Relaxed crystal structures

NaCuTe (P4/nmm), relaxed in HSE06:
{"group": "P4/nmm", "origin": 2, "cell": {"a": 4.4, "c": 7.108}, "sites": [["Na", "2c", 0.25, 0.25, 0.3263], ["Cu", "2a", 0.75, 0.25, 0], ["Te", "2c", 0.25, 0.25, 0.777]]}

AgCuS (Cmcm), relaxed in HSE06:
{"group": "Cmcm", "cell": {"a": 4.022, "b": 6.779, "c": 8.462}, "sites": [["Ag", "4a", 0, 0, 0], ["Cu", "4c", 0, 0.4812, 0.25], ["S", "4c", 0, 0.8236, 0.25]]}

TlCuHfS3 (Cmcm), relaxed in HSE06:
{"group": "Cmcm", "cell": {"a": 3.719, "b": 14.359, "c": 9.786}, "sites": [["Tl", "4c", 0, 0.2592, 0.25], ["Cu", "4c", 0, 0.5404, 0.25], ["Hf", "4a", 0, 0, 0], ["S", "4c", 0, 0.9411, 0.25], ["S", "8f", 0, 0.3807, 0.5464]]}
